Relaxed structures from a DFT study of interstitial F in amorphous In-Ga-Zn oxide (In:Ga:Zn = 4:1:1)

They can include metastable forms and reference structures, such as a clean host or a free molecule. Learned potentials proposed many of the starting structures, and made any amorphous part.

A periodic cell (FGa12In48O102Zn12, charge -1), relaxed in r2SCAN:
175
Lattice="13.0452 0 0 0 13.0452 0 0 0 13.0452" pbc="T T T"
O 3.231 8.382 0.143
O 9.607 2.469 0.325
O 9.882 5.439 0.281
O 5.352 6.023 0.444
Ga 2.575 12.645 0.377
O 7.654 8.003 0.509
O 0.808 9.705 0.528
In 12.52 11.454 0.484
O 7.031 3.465 0.585
O 12.342 4.263 0.616
O 0.306 6.854 0.584
O 8.575 11.125 0.729
O 6.053 9.95 0.809
In 6.619 12.105 0.782
O 2.512 1.409 0.922
O 10.915 8.259 1.029
Zn 10.602 0.97 1.27
In 4.084 10.087 1.306
O 2.237 4.346 1.416
O 12.589 1.611 1.493
In 4.315 4.47 1.498
In 11.487 6.2 1.527
In 8.793 4.135 1.573
O 4.597 12.222 1.555
O 7.503 0.815 1.677
Zn 6.491 6.861 1.83
In 1.637 8.059 1.807
In 8.031 9.572 1.972
O 1.855 12.142 2.088
Ga 12.351 3.334 2.262
Ga 6.469 2.109 2.544
O 12.015 11.152 2.474
O 4.757 2.744 2.594
In 1.345 1.059 2.732
O 10.59 3.684 2.687
O 7.931 5.742 2.662
O 2.494 6.542 2.913
O 2.998 9.453 2.903
O 12.865 5.265 3.016
In 11.372 9.092 2.958
O 10.113 0.677 3.126
Ga 1.629 4.84 3.107
Zn 1.052 10.708 3.05
O 7.092 11.223 3.13
O 5.251 5.561 3.228
O 6.943 8.229 3.228
O 7.734 3.263 3.34
O 0.357 8.833 3.341
O 10.763 6.909 3.388
O 0.707 2.947 3.492
In 4.433 12.837 3.462
O 9.375 9.285 3.565
In 8.221 12.894 3.722
O 6.147 0.862 4.012
Ga 6.764 4.802 4.083
In 8.759 7.14 4.052
In 11.407 12.292 4.202
O 2.983 0.992 4.327
In 9.713 2.819 4.343
O 0.158 0.253 4.357
In 3.812 6.523 4.511
In 6.229 9.736 4.493
Zn 3.877 2.882 4.598
O 2.708 4.511 4.592
O 4.527 11.088 4.616
In 11.873 5.748 4.803
Ga 3.228 9.627 4.855
O 11.614 10.201 5.014
O 1.684 10.84 5.021
O 4.729 8.363 5.098
O 9.547 12.028 5.225
O 8.431 1.429 5.305
Zn 13.03 2.383 5.264
O 5.784 3.58 5.289
O 10.15 4.684 5.36
O 7.412 6.003 5.355
O 2.263 8.168 5.645
In 0.364 9.164 5.614
O 11.15 2.107 5.691
In 9.597 9.934 5.658
In 1.69 12.85 5.782
O 12.432 7.363 5.907
In 6.519 1.656 6.016
O 9.493 7.794 5.989
O 13.029 4.379 6.123
O 7.514 10.094 6.07
Zn 4.622 11.775 6.495
O 6.245 12.682 6.554
O 0.977 1.545 6.714
In 2.004 4.463 6.726
O 3.828 5.847 6.676
In 9.774 0.84 6.842
O 3.551 3.021 6.764
O 3.769 10.079 7.028
In 11.014 3.851 7.131
In 5.266 4.337 7.231
In 8.306 6.509 7.183
O 11.551 12.875 7.241
In 3.714 7.918 7.316
Ga 7.419 11.474 7.266
O 3.257 12.866 7.341
In 11.203 7.868 7.46
O 12.6 9.667 7.734
F 0.896 11.938 7.678
O 9.306 2.749 7.761
O 6.396 2.606 7.884
O 9.965 9.629 7.924
O 10.209 5.778 7.964
O 8.647 12.606 8.009
Ga 12.798 0.98 8.096
Zn 2.898 1.676 8.06
O 6.959 5.254 8.337
O 12.091 2.689 8.506
O 5.45 7.768 8.464
In 2.734 11.076 8.498
In 11.323 11.254 8.579
O 2.283 8.028 8.819
O 1.853 4.563 8.929
O 12.489 7.078 8.901
O 7.171 10.509 8.893
O 8.133 7.677 8.963
In 8.305 3.747 9.222
Zn 0.574 9.026 9.186
O 1.309 1.355 9.272
Ga 8.695 9.421 9.387
Zn 5.522 9.462 9.356
Ga 5.79 1.96 9.522
O 4.084 2.567 9.498
O 5.995 0.18 9.65
Ga 6.517 6.741 9.674
In 1.264 6.452 9.803
O 12.164 12.841 9.797
In 11.065 5.916 9.917
O 4.203 10.707 9.898
In 0.336 3.198 10.037
O 9.671 11.096 10.046
In 7.883 12.359 10.014
O 1.422 10.828 10.12
O 9.931 4.239 10.459
O 5.038 5.608 10.489
In 1.129 12.852 10.613
O 6.969 2.933 10.67
In 3.366 4.108 10.653
O 12.786 5.088 10.905
O 0.784 8.256 11.005
O 7.611 5.967 11.1
O 5.755 8.334 11.115
Zn 10.946 0.607 11.181
O 8.936 0.686 11.154
In 4.838 12.237 11.155
O 10.756 7.389 11.287
O 8.523 9.16 11.329
O 3.146 0.371 11.539
O 12.149 2.14 11.532
O 2.531 5.934 11.491
O 1.655 3.218 11.715
O 6.707 11.274 11.665
In 2.07 9.671 11.835
O 11.725 10.297 11.948
In 6.3 4.604 11.995
In 4.292 7.057 11.965
In 9.78 10.895 12.137
In 10.883 3.695 12.22
In 8.975 7.116 12.242
Ga 6.844 9.372 12.213
In 12.265 8.36 12.423
O 5.819 0.722 12.542
In 7.741 1.734 12.529
O 4.436 3.615 12.482
O 0.799 12.778 12.635
Zn 4.069 1.758 12.736
O 3.351 11.093 12.654
In 1.085 5.033 12.794
Zn 0.67 1.848 12.886
O 10.87 12.679 12.93

A periodic cell (FGa12In48O102Zn12, charge -1), relaxed in HSE06:
175
Lattice="13.0452 0 0 0 13.0452 0 0 0 13.0452" pbc="T T T"
O 3.226 8.381 0.139
O 9.605 2.469 0.317
O 9.883 5.439 0.3
O 5.353 6.018 0.445
Ga 2.542 12.644 0.352
O 7.062 3.485 0.545
O 7.671 8.012 0.513
O 0.797 9.697 0.532
In 12.515 11.448 0.485
O 12.346 4.269 0.614
O 0.317 6.848 0.591
O 8.551 11.101 0.708
O 6.048 9.947 0.815
In 6.614 12.103 0.778
O 2.497 1.399 0.918
O 10.95 8.237 1.048
Zn 10.6 0.973 1.268
In 4.08 10.091 1.29
O 2.261 4.39 1.418
O 12.588 1.616 1.488
In 4.335 4.46 1.488
In 11.495 6.197 1.532
In 8.797 4.13 1.573
O 4.608 12.205 1.575
O 7.496 0.805 1.685
Zn 6.512 6.86 1.824
In 1.634 8.063 1.813
In 8.027 9.577 1.981
O 1.802 12.146 2.048
Ga 12.354 3.334 2.26
O 11.999 11.137 2.464
Ga 6.48 2.09 2.572
O 4.781 2.745 2.578
In 1.332 1.047 2.726
O 10.585 3.648 2.683
O 7.935 5.733 2.667
O 2.993 9.472 2.886
O 12.862 5.248 3.025
O 2.466 6.568 2.955
In 11.379 9.084 2.956
Zn 1.056 10.707 3.048
O 10.11 0.65 3.123
Ga 1.632 4.852 3.107
O 5.252 5.556 3.232
O 6.958 8.23 3.238
O 7.113 11.212 3.151
O 7.74 3.261 3.337
O 0.356 8.835 3.342
O 10.766 6.89 3.394
O 0.707 2.933 3.484
In 4.448 12.822 3.471
O 9.388 9.268 3.554
In 8.235 12.88 3.727
O 6.149 0.85 4.027
In 8.771 7.135 4.05
Ga 6.77 4.802 4.078
In 11.406 12.276 4.181
O 0.154 0.231 4.349
O 2.986 0.969 4.306
In 9.724 2.816 4.35
In 3.822 6.518 4.505
In 6.233 9.726 4.499
Zn 3.869 2.881 4.591
O 2.709 4.511 4.587
O 4.537 11.078 4.618
In 11.886 5.753 4.81
Ga 3.224 9.625 4.843
O 11.612 10.192 5.01
O 1.687 10.842 5.016
O 4.718 8.363 5.071
O 9.561 12.016 5.216
O 8.441 1.426 5.307
Zn 13.034 2.394 5.271
O 5.79 3.566 5.281
O 10.187 4.668 5.362
O 7.445 5.985 5.354
In 0.36 9.166 5.606
In 9.599 9.927 5.643
O 11.148 2.109 5.7
O 2.258 8.194 5.661
In 1.683 12.845 5.773
O 12.423 7.372 5.91
In 6.534 1.647 6.017
O 9.492 7.797 5.991
O 0.005 4.388 6.126
O 7.523 10.108 6.058
Zn 4.62 11.774 6.492
O 6.243 12.684 6.571
O 0.971 1.524 6.711
In 2.013 4.482 6.73
O 3.839 5.855 6.659
O 3.541 3.041 6.768
In 9.776 0.852 6.852
O 3.773 10.075 7.043
In 11.017 3.85 7.135
In 5.27 4.335 7.202
In 8.318 6.51 7.184
In 3.695 7.923 7.32
Ga 7.427 11.478 7.262
O 3.249 12.868 7.322
O 11.535 12.888 7.274
In 11.209 7.884 7.463
O 12.583 9.675 7.744
F 0.907 11.929 7.676
O 9.313 2.757 7.782
O 6.372 2.609 7.859
O 9.96 9.628 7.929
O 10.205 5.774 7.974
O 8.645 12.617 8.005
Ga 12.797 0.986 8.1
Zn 2.892 1.68 8.059
O 6.959 5.252 8.325
O 12.108 2.703 8.5
O 5.412 7.771 8.486
In 2.751 11.095 8.493
In 11.308 11.257 8.578
O 2.263 8 8.81
O 1.854 4.574 8.928
O 12.474 7.09 8.909
O 8.104 7.684 8.943
O 7.176 10.519 8.887
In 8.323 3.775 9.229
Zn 0.581 9.024 9.181
O 1.297 1.349 9.281
Ga 8.684 9.423 9.383
Zn 5.521 9.469 9.372
Ga 5.795 1.983 9.51
O 4.084 2.574 9.507
O 6.016 0.212 9.674
Ga 6.504 6.74 9.662
In 1.254 6.45 9.81
O 12.163 12.823 9.806
In 11.071 5.925 9.922
O 4.232 10.764 9.869
In 0.336 3.203 10.041
In 7.885 12.366 10.01
O 1.456 10.822 10.117
O 9.666 11.101 10.05
O 9.934 4.263 10.475
O 5.035 5.612 10.501
O 6.98 2.954 10.646
In 1.119 12.832 10.597
In 3.363 4.113 10.656
O 12.796 5.097 10.89
O 0.776 8.26 11.013
O 7.599 5.981 11.098
O 5.739 8.347 11.137
Zn 10.947 0.603 11.192
O 8.922 0.678 11.168
In 4.847 12.26 11.151
O 10.751 7.366 11.314
O 8.517 9.159 11.32
O 3.144 0.357 11.545
O 12.134 2.16 11.525
O 2.534 5.935 11.49
O 1.648 3.234 11.712
O 6.695 11.279 11.666
In 2.048 9.666 11.855
In 6.298 4.607 11.981
In 4.294 7.055 11.975
O 11.702 10.277 11.986
In 9.773 10.894 12.135
In 10.876 3.701 12.231
In 8.964 7.108 12.24
Ga 6.847 9.382 12.218
In 12.262 8.348 12.431
In 7.737 1.739 12.525
O 4.443 3.613 12.476
O 5.827 0.722 12.555
O 0.775 12.772 12.606
Zn 4.066 1.753 12.744
O 3.329 11.089 12.66
In 1.091 5.038 12.795
Zn 0.656 1.847 12.877
O 10.865 12.665 12.934

A periodic cell (Ga12In48O102Zn12), relaxed in r2SCAN:
174
Lattice="13.0452 0 0 0 13.0452 0 0 0 13.0452" pbc="T T T"
O 3.224 8.412 0.139
O 9.59 2.482 0.336
O 9.868 5.442 0.294
Ga 2.583 12.66 0.361
O 5.354 6.038 0.476
O 7.635 8.06 0.526
O 0.801 9.692 0.547
In 12.612 11.531 0.508
O 7.01 3.456 0.634
O 12.341 4.289 0.588
O 0.294 6.873 0.592
O 8.536 11.177 0.72
O 6.035 10.003 0.794
In 6.559 12.135 0.756
O 2.557 1.406 0.911
O 10.858 8.226 1.032
Zn 10.613 1.001 1.267
In 4.068 10.096 1.297
O 2.232 4.328 1.389
O 12.606 1.64 1.455
In 4.314 4.478 1.507
In 11.477 6.193 1.534
In 8.777 4.152 1.599
O 4.508 12.229 1.596
O 7.474 0.814 1.704
In 1.643 8.042 1.818
Zn 6.491 6.873 1.856
O 1.603 12.119 1.931
In 8.004 9.627 1.99
Ga 12.364 3.348 2.237
O 11.938 11.107 2.444
Ga 6.46 2.135 2.551
O 4.741 2.759 2.633
In 1.361 1.063 2.685
O 10.601 3.693 2.681
O 7.926 5.757 2.67
O 2.538 6.515 2.867
O 2.986 9.476 2.915
O 12.884 5.265 2.995
In 11.351 9.078 2.954
Zn 1.077 10.647 3.027
O 10.11 0.701 3.112
Ga 1.646 4.825 3.086
O 6.932 8.257 3.236
O 7.038 11.249 3.165
O 5.256 5.534 3.254
O 0.338 8.796 3.343
O 7.723 3.275 3.379
O 10.766 6.912 3.414
O 0.721 2.942 3.479
In 4.531 12.768 3.545
O 9.362 9.304 3.582
In 8.22 12.91 3.692
O 6.16 0.887 4.044
In 8.743 7.149 4.048
In 11.395 12.264 4.136
Ga 6.733 4.776 4.151
O 0.124 0.253 4.28
O 2.964 0.887 4.294
In 9.719 2.801 4.329
In 3.809 6.487 4.514
In 6.22 9.726 4.54
Zn 3.902 2.877 4.591
O 2.71 4.517 4.589
O 4.521 11.056 4.716
In 11.899 5.722 4.778
Ga 3.244 9.575 4.906
O 1.661 10.782 4.996
O 4.746 8.298 5.115
O 11.625 10.172 5.059
Zn 13.023 2.363 5.236
O 9.575 12.044 5.208
O 8.436 1.409 5.305
O 10.168 4.678 5.343
O 5.762 3.569 5.388
O 7.408 6.012 5.353
O 2.265 8.071 5.62
In 0.376 9.123 5.615
In 1.632 12.789 5.65
O 11.154 2.087 5.684
In 9.604 9.965 5.674
O 12.411 7.347 5.942
In 6.538 1.641 6.048
O 9.372 7.828 6.017
O 13.035 4.356 6.098
O 7.526 10.157 6.084
O 0.907 1.425 6.691
O 3.462 2.89 6.681
In 2.004 4.471 6.71
O 3.832 5.753 6.743
Zn 4.436 11.746 6.682
O 6.044 12.694 6.653
In 9.8 0.786 6.807
O 3.724 9.956 6.969
In 10.996 3.841 7.105
In 8.151 6.533 7.212
O 11.617 12.85 7.248
In 3.767 7.818 7.32
Ga 7.316 11.519 7.278
In 5.166 4.177 7.429
In 11.025 7.674 7.382
O 2.817 12.573 7.432
O 9.369 2.686 7.781
O 0.189 10.181 7.776
Zn 2.714 1.564 7.853
O 6.538 2.562 7.923
O 10.16 5.752 7.974
O 10.22 9.592 7.967
O 8.57 12.651 7.974
Ga 12.74 1.055 8.143
O 6.952 5.237 8.418
O 5.527 7.752 8.447
O 12.117 2.768 8.498
In 2.444 10.555 8.469
In 11.429 11.289 8.639
O 2.273 8.152 8.792
O 1.844 4.648 8.896
O 12.416 7.242 8.881
O 7.218 10.507 8.896
O 8.204 7.71 8.988
O 1.342 1.462 9.245
In 8.326 3.712 9.194
O 4.284 2.951 9.276
Zn 0.287 8.98 9.252
Zn 5.545 9.466 9.337
Ga 8.782 9.452 9.412
Ga 5.825 1.996 9.556
O 5.973 0.216 9.662
Ga 6.549 6.764 9.748
O 4.147 10.677 9.743
In 1.278 6.52 9.785
O 12.259 12.93 9.772
In 11.032 5.959 9.936
In 0.35 3.288 10.026
O 9.724 11.13 10.019
In 7.881 12.375 10.007
O 1.378 10.892 10.225
O 9.934 4.258 10.451
O 5.066 5.667 10.548
In 1.296 12.931 10.558
O 7.019 2.939 10.716
In 3.39 4.168 10.675
O 12.815 5.194 10.841
O 0.742 8.268 11.011
O 5.78 8.364 11.107
In 4.789 12.167 11.055
O 8.963 0.635 11.196
Zn 11.003 0.645 11.194
O 7.636 6.024 11.175
O 10.759 7.426 11.305
O 8.564 9.228 11.353
O 3.227 0.444 11.463
O 12.148 2.217 11.502
O 2.538 5.992 11.482
O 6.667 11.283 11.617
O 1.668 3.271 11.692
In 2.033 9.687 11.851
In 6.332 4.624 12.026
In 4.321 7.094 11.997
O 11.741 10.344 11.993
In 10.845 3.716 12.229
Ga 6.865 9.412 12.208
In 9.804 10.981 12.158
In 9.003 7.179 12.314
O 5.836 0.72 12.546
In 7.747 1.731 12.541
O 4.458 3.623 12.477
In 12.245 8.4 12.472
O 0.832 12.866 12.549
O 3.355 11.125 12.618
Zn 4.132 1.756 12.761
Zn 0.673 1.879 12.843
In 1.087 5.078 12.783
O 10.929 12.723 12.936
